Relaxed crystal structures

BiTa3O9 (P21/m), relaxed in r2SCAN:
{"group": "P2_1/m", "cell": {"a": 5.393, "b": 7.545, "c": 8.25, "beta": 92.55}, "sites": [["Bi", "2e", 0.0409, 0.25, 0.438], ["Ta", "2a", 0, 0, 0], ["Ta", "4f", 0.4729, 0.0062, 0.6995], ["O", "2e", 0.087, 0.25, 0.9838], ["O", "2e", 0.3518, 0.25, 0.6601], ["O", "2e", 0.435, 0.25, 0.3122], ["O", "4f", 0.1573, 0.5563, 0.789], ["O", "4f", 0.2664, 0.537, 0.4681], ["O", "4f", 0.3176, 0.55, 0.1228]]}

BiTa3O9 (Pnma), relaxed in r2SCAN:
{"group": "Pnma", "cell": {"a": 6.544, "b": 7.681, "c": 12.566}, "sites": [["Bi", "4c", 0.5479, 0.25, 0.0425], ["Ta", "4a", 0, 0, 0], ["Ta", "8d", 0.2825, -0.0029, 0.2147], ["O", "8d", 0.2857, 1.0293, 0.0436], ["O", "8d", 0.9747, -0.0332, 0.157], ["O", "8d", 0.5913, 1.031, 0.1667], ["O", "4c", -0.0662, 0.25, 1.0215], ["O", "4c", 0.2944, 0.25, 0.2012], ["O", "4c", 0.3095, 0.75, 0.188]]}
